Relaxed structures from a DFT study of Cu on Au's site at the top of the slip by 1/6[11-2] on (111) in Au (Fm-3m)

They can include metastable forms and reference structures, such as a clean host or a free molecule. Learned potentials proposed many of the starting structures, and made any amorphous part.

A guest at one site (Au107Cu), relaxed in r2SCAN with the slip held:
108
Lattice="8.7494 -5.0515 0 0 10.1029 0 0.802 0.4631 21.5242" pbc="T T T"
Au 5.831 -1.685 1.143
Au 8.75 -1.686 1.148
Au 7.29 0.842 1.144
Au 5.834 3.368 1.149
Au 1.457 5.892 1.143
Au 4.375 5.892 1.144
Au 2.915 8.421 1.148
Au 1.459 0.842 1.153
Au 4.374 0.842 1.151
Au 2.917 3.367 1.151
Au 8.75 3.37 1.15
Au 7.294 5.893 1.15
Au 8.753 -3.37 3.543
Au 4.371 -0.84 3.536
Au 7.287 -0.841 3.525
Au 2.918 1.684 3.542
Au 5.834 1.686 3.535
Au 8.747 1.684 3.527
Au 1.458 4.205 3.536
Au 4.377 4.209 3.535
Au 7.297 4.213 3.544
Au 2.915 6.732 3.525
Au 5.832 6.733 3.527
Au 1.458 9.265 3.543
Au 7.28 -2.523 5.903
Au 2.896 0.016 5.946
Au 5.821 0.007 5.92
Au 8.743 -0.004 5.907
Au 1.462 2.5 5.946
Au 4.384 2.531 5.923
Au 7.299 2.535 5.925
Au 2.916 5.038 5.92
Au 5.845 5.054 5.925
Au 1.455 7.566 5.903
Au 4.368 7.574 5.907
Au 8.777 5.067 5.963
Cu 1.456 0.841 8.244
Au 5.829 -1.681 8.293
Au 8.758 -1.705 8.267
Au 4.3 0.836 8.31
Au 7.284 0.855 8.294
Au 2.874 3.306 8.31
Au 5.839 3.371 8.306
Au 8.799 3.422 8.307
Au 1.459 5.888 8.293
Au 4.382 5.88 8.294
Au 7.363 5.909 8.307
Au 2.903 8.437 8.267
Au 2.242 -0.343 10.637
Au 0.824 2.113 10.637
Au 6.632 -2.905 10.74
Au 5.179 -0.379 10.742
Au 8.101 -0.396 10.727
Au 6.638 2.141 10.75
Au 2.261 4.674 10.742
Au 5.173 4.678 10.75
Au 0.8 7.196 10.74
Au 3.707 7.213 10.727
Au 3.727 2.152 10.762
Au 8.088 4.669 10.753
Au 5.176 -2.066 13.128
Au 8.103 -2.071 13.11
Au 0.815 0.47 13.099
Au 3.713 0.454 13.117
Au 6.637 0.456 13.131
Au 2.25 2.988 13.117
Au 5.176 2.988 13.141
Au 8.095 2.99 13.138
Au 0.799 5.516 13.128
Au 3.714 5.52 13.131
Au 6.637 5.515 13.138
Au 2.258 8.052 13.11
Au 8.098 -3.746 15.507
Au 3.717 -1.221 15.507
Au 6.636 -1.224 15.512
Au 2.261 1.305 15.504
Au 5.176 1.302 15.514
Au 8.092 1.305 15.516
Au 0.801 3.83 15.507
Au 3.716 3.832 15.514
Au 6.634 3.83 15.52
Au 2.258 6.359 15.512
Au 5.176 6.356 15.516
Au 0.805 8.887 15.507
Au 6.636 -2.905 17.898
Au 2.261 -0.378 17.895
Au 5.175 -0.38 17.898
Au 8.093 -0.38 17.898
Au 0.803 2.147 17.895
Au 3.717 2.146 17.897
Au 6.635 2.147 17.903
Au 2.259 4.672 17.898
Au 5.177 4.673 17.903
Au 8.096 4.674 17.897
Au 0.802 7.2 17.898
Au 3.717 7.199 17.898
Au 5.176 -2.063 20.284
Au 8.095 -2.064 20.284
Au 0.803 0.464 20.286
Au 3.718 0.464 20.287
Au 6.634 0.462 20.284
Au 2.261 2.988 20.287
Au 5.176 2.988 20.287
Au 8.093 2.99 20.286
Au 0.802 5.514 20.284
Au 3.718 5.514 20.284
Au 6.636 5.514 20.286
Au 2.26 8.042 20.284

A guest at one site (Au107Cu), relaxed in r2SCAN with the slip held:
108
Lattice="8.7494 -5.0515 0 0 10.1029 0 0.802 0.4631 21.5242" pbc="T T T"
Au 5.833 -1.686 1.148
Au 8.748 -1.683 1.148
Au 8.751 3.369 1.148
Au 1.457 5.894 1.148
Au 7.293 5.894 1.148
Au 2.917 8.418 1.148
Au 1.464 0.845 1.156
Au 4.375 0.845 1.16
Au 7.286 0.845 1.156
Au 2.919 3.366 1.16
Au 5.83 3.366 1.16
Au 4.375 5.887 1.156
Au 8.758 -3.364 3.534
Au 4.375 -0.849 3.525
Au 7.283 -0.837 3.534
Au 8.741 1.688 3.534
Au 1.452 4.213 3.525
Au 7.297 4.213 3.525
Au 2.917 6.726 3.534
Au 5.832 6.726 3.534
Au 1.466 9.267 3.534
Au 2.944 1.7 3.573
Au 5.806 1.699 3.572
Au 4.375 4.179 3.572
Au 7.291 -2.526 5.902
Au 2.941 0.044 5.903
Au 5.806 0.044 5.904
Au 8.748 0 5.903
Au 1.508 2.526 5.903
Cu 4.379 2.528 5.904
Au 7.241 2.525 5.904
Au 2.941 5.006 5.904
Au 5.807 5.008 5.904
Au 8.749 5.051 5.903
Au 1.458 7.577 5.902
Au 4.374 7.576 5.903
Au 4.373 0.873 8.243
Au 2.942 3.351 8.243
Au 5.809 3.354 8.245
Au 5.832 -1.675 8.278
Au 8.758 -1.687 8.28
Au 1.451 0.838 8.293
Au 7.296 0.838 8.29
Au 8.742 3.363 8.279
Au 1.466 5.888 8.278
Au 4.374 5.899 8.29
Au 7.284 5.89 8.279
Au 2.918 8.429 8.28
Au 6.633 -2.903 10.735
Au 2.26 -0.381 10.743
Au 5.175 -0.372 10.727
Au 8.095 -0.379 10.739
Au 0.8 2.148 10.743
Au 3.716 2.145 10.724
Au 6.632 2.151 10.729
Au 2.266 4.668 10.727
Au 5.179 4.668 10.729
Au 8.093 4.672 10.737
Au 0.803 7.196 10.735
Au 3.719 7.2 10.739
Au 5.176 -2.061 13.129
Au 8.092 -2.062 13.132
Au 0.801 0.463 13.134
Au 3.72 0.465 13.128
Au 6.634 0.464 13.128
Au 2.262 2.989 13.128
Au 5.177 2.989 13.125
Au 8.093 2.988 13.129
Au 0.803 5.514 13.129
Au 3.719 5.513 13.128
Au 6.634 5.515 13.129
Au 2.26 8.039 13.132
Au 8.093 -3.747 15.517
Au 3.719 -1.221 15.516
Au 6.634 -1.221 15.517
Au 2.262 1.306 15.516
Au 5.177 1.306 15.515
Au 8.092 1.305 15.516
Au 0.802 3.831 15.516
Au 3.719 3.83 15.515
Au 6.634 3.83 15.515
Au 2.26 6.356 15.517
Au 5.176 6.356 15.516
Au 0.802 8.882 15.517
Au 6.635 -2.905 17.902
Au 2.26 -0.378 17.902
Au 5.176 -0.377 17.902
Au 8.093 -0.378 17.902
Au 0.803 2.147 17.902
Au 3.719 2.147 17.904
Au 6.634 2.147 17.904
Au 2.261 4.672 17.902
Au 5.177 4.672 17.904
Au 8.092 4.672 17.903
Au 0.802 7.198 17.902
Au 3.719 7.198 17.902
Au 5.176 -2.063 20.287
Au 8.093 -2.063 20.286
Au 0.803 0.463 20.287
Au 3.719 0.464 20.291
Au 6.634 0.464 20.291
Au 2.262 2.989 20.291
Au 5.177 2.989 20.293
Au 8.092 2.989 20.291
Au 0.801 5.515 20.287
Au 3.719 5.513 20.291
Au 6.635 5.514 20.291
Au 2.26 8.04 20.286

A guest at one site (Au107Cu), relaxed in r2SCAN with the slip held:
108
Lattice="8.7494 -5.0515 0 0 10.1029 0 0.802 0.4631 21.5242" pbc="T T T"
Au 8.744 -1.681 1.144
Au 5.839 3.371 1.143
Au 2.916 8.413 1.144
Au 5.826 -1.678 1.152
Au 7.283 0.846 1.153
Au 1.485 0.858 1.191
Au 4.348 0.858 1.19
Au 2.917 3.336 1.19
Au 8.757 3.373 1.153
Au 1.459 5.884 1.152
Au 4.374 5.884 1.153
Au 7.3 5.897 1.153
Au 8.8 -3.368 3.522
Au 4.349 -0.798 3.521
Au 7.291 -0.842 3.521
Cu 2.917 1.684 3.522
Au 5.783 1.684 3.522
Au 8.749 1.684 3.521
Au 1.483 4.166 3.521
Au 4.35 4.166 3.522
Au 7.291 4.21 3.522
Au 2.916 6.735 3.521
Au 5.833 6.735 3.521
Au 1.483 9.304 3.522
Au 7.3 -2.53 5.89
Au 2.917 0.031 5.853
Au 5.838 -0.003 5.899
Au 8.756 -0.006 5.89
Au 1.486 2.51 5.853
Au 4.348 2.51 5.854
Au 7.283 2.522 5.89
Au 5.825 5.046 5.89
Au 8.744 5.048 5.9
Au 2.916 5.058 5.899
Au 1.459 7.586 5.89
Au 4.373 7.586 5.89
Au 5.834 -1.685 8.284
Au 8.753 -1.687 8.277
Au 1.462 0.844 8.274
Au 4.372 0.843 8.274
Au 7.292 0.841 8.285
Au 2.916 3.365 8.274
Au 5.829 3.366 8.278
Au 8.749 3.367 8.285
Au 1.458 5.895 8.284
Au 4.375 5.894 8.285
Au 7.29 5.893 8.285
Au 2.916 8.424 8.277
Au 6.635 -2.904 10.742
Au 2.259 -0.378 10.737
Au 5.176 -0.377 10.738
Au 8.094 -0.379 10.74
Au 0.802 2.146 10.737
Au 3.719 2.147 10.735
Au 6.635 2.147 10.74
Au 2.261 4.671 10.738
Au 5.177 4.672 10.74
Au 8.092 4.672 10.743
Au 0.802 7.198 10.742
Au 3.719 7.2 10.74
Au 5.176 -2.062 13.135
Au 8.094 -2.062 13.134
Au 0.803 0.464 13.134
Au 3.718 0.464 13.133
Au 6.634 0.463 13.134
Au 2.261 2.988 13.133
Au 5.176 2.988 13.133
Au 8.093 2.989 13.135
Au 0.802 5.514 13.135
Au 3.718 5.514 13.134
Au 6.635 5.514 13.135
Au 2.261 8.04 13.134
Au 8.094 -3.747 15.521
Au 3.718 -1.219 15.521
Au 6.635 -1.22 15.521
Au 2.261 1.305 15.522
Au 5.176 1.305 15.522
Au 8.093 1.305 15.52
Au 0.803 3.83 15.521
Au 3.718 3.83 15.522
Au 6.634 3.83 15.521
Au 2.261 6.356 15.521
Au 5.176 6.356 15.52
Au 0.802 8.883 15.521
Au 6.635 -2.905 17.905
Au 2.261 -0.378 17.909
Au 5.176 -0.378 17.909
Au 8.093 -0.379 17.905
Au 0.803 2.147 17.909
Au 3.719 2.147 17.911
Au 6.634 2.147 17.909
Au 2.261 4.672 17.909
Au 5.176 4.672 17.909
Au 8.094 4.673 17.905
Au 0.802 7.198 17.905
Au 3.718 7.198 17.905
Au 5.177 -2.064 20.29
Au 8.092 -2.062 20.29
Au 0.807 0.466 20.298
Au 3.718 0.466 20.302
Au 6.63 0.466 20.298
Au 2.263 2.987 20.302
Au 5.174 2.987 20.302
Au 8.095 2.99 20.29
Au 0.801 5.515 20.29
Au 3.718 5.509 20.298
Au 6.636 5.515 20.29
Au 2.26 8.039 20.29

A guest at one site (Au107Cu), relaxed in r2SCAN with the slip held:
108
Lattice="8.7494 -5.0515 0 0 10.1029 0 0.802 0.4631 21.5242" pbc="T T T"
Au 5.833 -1.684 1.14
Au 8.775 -1.727 1.14
Cu 1.458 0.842 1.14
Au 4.325 0.842 1.14
Au 7.291 0.842 1.14
Au 2.891 3.324 1.14
Au 5.833 3.368 1.14
Au 8.774 3.411 1.14
Au 1.458 5.893 1.14
Au 4.375 5.893 1.14
Au 7.341 5.893 1.14
Au 2.891 8.463 1.14
Au 8.776 -3.383 3.471
Au 4.38 -0.845 3.518
Au 7.298 -0.847 3.509
Au 2.89 1.668 3.471
Au 5.825 1.68 3.509
Au 8.75 1.693 3.509
Au 1.458 4.216 3.518
Au 4.367 4.204 3.509
Au 7.286 4.206 3.518
Au 2.915 6.744 3.509
Au 5.841 6.731 3.509
Au 1.458 9.292 3.471
Au 7.296 -2.528 5.887
Au 2.914 0.002 5.884
Au 5.834 -0.001 5.895
Au 8.749 0.002 5.895
Au 1.458 2.523 5.884
Au 4.37 2.523 5.888
Au 7.29 2.525 5.895
Au 2.916 5.053 5.895
Au 5.831 5.051 5.895
Au 8.753 5.053 5.884
Au 1.458 7.583 5.887
Au 4.376 7.576 5.895
Au 5.833 -1.684 8.288
Au 8.75 -1.684 8.284
Au 1.458 0.842 8.282
Au 4.374 0.842 8.284
Au 7.291 0.842 8.289
Au 2.916 3.367 8.284
Au 5.833 3.368 8.289
Au 8.75 3.368 8.284
Au 1.458 5.894 8.288
Au 4.375 5.893 8.289
Au 7.292 5.894 8.284
Au 2.916 8.42 8.284
Au 6.635 -2.905 10.744
Au 2.26 -0.378 10.743
Au 5.176 -0.378 10.744
Au 8.093 -0.38 10.745
Au 0.803 2.146 10.743
Au 3.718 2.147 10.743
Au 6.635 2.147 10.746
Au 2.261 4.672 10.744
Au 5.177 4.672 10.746
Au 8.094 4.673 10.743
Au 0.802 7.198 10.744
Au 3.718 7.199 10.745
Au 5.177 -2.062 13.139
Au 8.094 -2.064 13.139
Au 0.802 0.463 13.14
Au 3.718 0.463 13.14
Au 6.635 0.463 13.139
Au 2.26 2.988 13.14
Au 5.176 2.988 13.139
Au 8.093 2.989 13.139
Au 0.803 5.514 13.139
Au 3.718 5.514 13.139
Au 6.636 5.514 13.139
Au 2.26 8.042 13.139
Au 8.094 -3.746 15.527
Au 3.718 -1.22 15.527
Au 6.634 -1.221 15.524
Au 2.26 1.305 15.529
Au 5.176 1.305 15.528
Au 8.093 1.305 15.523
Au 0.802 3.83 15.527
Au 3.718 3.83 15.528
Au 6.635 3.831 15.524
Au 2.26 6.356 15.524
Au 5.177 6.356 15.523
Au 0.803 8.883 15.527
Au 6.634 -2.904 17.908
Au 2.26 -0.376 17.92
Au 5.172 -0.376 17.916
Au 8.092 -0.378 17.908
Au 0.805 2.145 17.92
Au 3.715 2.145 17.92
Au 6.636 2.148 17.908
Au 2.26 4.667 17.916
Au 5.178 4.673 17.908
Au 8.098 4.676 17.916
Au 0.802 7.197 17.908
Au 3.718 7.197 17.908
Au 5.169 -2.057 20.295
Au 8.088 -2.06 20.286
Au 0.829 0.479 20.333
Au 3.692 0.479 20.332
Au 6.626 0.467 20.295
Au 2.26 2.958 20.332
Au 5.182 2.992 20.286
Au 8.101 2.994 20.295
Au 0.803 5.506 20.295
Au 3.717 5.505 20.295
Au 6.643 5.518 20.295
Au 2.26 8.034 20.286

A guest at one site (Au107Cu), relaxed in r2SCAN with the slip held:
108
Lattice="8.7494 -5.0515 0 0 10.1029 0 0.802 0.4631 21.5242" pbc="T T T"
Au 5.84 -1.689 1.127
Au 8.749 -1.677 1.136
Au 1.431 0.826 1.089
Au 4.366 0.838 1.127
Au 7.292 0.851 1.127
Au 2.909 3.362 1.127
Au 5.827 3.364 1.136
Au 8.749 3.399 1.09
Au 1.457 5.902 1.127
Au 4.383 5.89 1.127
Au 7.318 5.878 1.09
Au 2.922 8.416 1.136
Au 8.749 -3.371 3.502
Au 4.376 -0.843 3.514
Au 7.291 -0.84 3.513
Au 2.911 1.681 3.506
Au 5.831 1.683 3.513
Au 8.749 1.69 3.506
Au 1.458 4.211 3.514
Au 4.373 4.209 3.513
Au 7.294 4.211 3.502
Au 2.918 6.735 3.513
Au 5.838 6.732 3.506
Au 1.456 9.263 3.502
Au 7.292 -2.527 5.895
Au 2.915 0 5.894
Au 5.833 0 5.899
Au 8.75 0.001 5.898
Au 1.458 2.525 5.894
Au 4.374 2.525 5.898
Au 7.291 2.527 5.894
Au 2.917 5.052 5.899
Au 5.834 5.051 5.894
Au 8.749 5.051 5.893
Au 1.458 7.578 5.895
Au 4.375 7.577 5.898
Au 5.833 -1.685 8.291
Au 8.749 -1.685 8.291
Au 1.458 0.842 8.29
Au 4.374 0.842 8.291
Au 7.292 0.842 8.291
Au 2.916 3.367 8.291
Au 5.834 3.368 8.291
Au 8.749 3.368 8.289
Au 1.458 5.894 8.291
Au 4.375 5.894 8.291
Au 7.292 5.893 8.289
Au 2.915 8.42 8.291
Au 6.636 -2.905 10.749
Au 5.176 -0.379 10.748
Au 8.094 -0.379 10.749
Au 3.718 2.146 10.749
Au 6.635 2.147 10.749
Au 2.26 4.672 10.748
Au 5.177 4.673 10.749
Au 0.802 7.2 10.749
Au 3.718 7.199 10.749
Au 2.26 -0.378 10.751
Au 0.802 2.146 10.751
Au 8.093 4.673 10.75
Au 5.176 -2.063 13.142
Au 8.094 -2.064 13.145
Au 0.802 0.463 13.147
Au 3.718 0.463 13.146
Au 6.635 0.463 13.141
Au 2.26 2.988 13.146
Au 5.177 2.989 13.142
Au 8.094 2.99 13.146
Au 0.802 5.514 13.142
Au 3.718 5.515 13.141
Au 6.636 5.515 13.146
Au 2.26 8.041 13.145
Au 8.096 -3.748 15.538
Au 3.713 -1.218 15.534
Au 6.634 -1.22 15.527
Au 2.257 1.303 15.538
Au 5.178 1.306 15.527
Au 8.093 1.303 15.526
Au 0.802 3.825 15.534
Au 3.72 3.832 15.527
Au 6.64 3.834 15.534
Au 2.26 6.355 15.527
Au 5.175 6.357 15.526
Au 0.802 8.885 15.538
Au 6.629 -2.901 17.904
Au 5.168 -0.375 17.913
Au 8.094 -0.388 17.913
Au 3.724 2.15 17.904
Au 6.642 2.152 17.913
Au 2.259 4.663 17.913
Au 5.185 4.676 17.913
Au 0.802 7.192 17.904
Au 3.711 7.204 17.913
Au 2.233 -0.363 17.95
Au 0.802 2.116 17.95
Au 8.12 4.688 17.951
Au 5.177 -2.063 20.282
Au 8.118 -2.106 20.282
Cu 0.802 0.463 20.282
Au 3.668 0.463 20.282
Au 6.635 0.463 20.282
Au 2.235 2.945 20.282
Au 5.177 2.989 20.282
Au 8.118 3.032 20.282
Au 0.802 5.515 20.282
Au 3.719 5.514 20.282
Au 6.685 5.515 20.282
Au 2.235 8.084 20.282
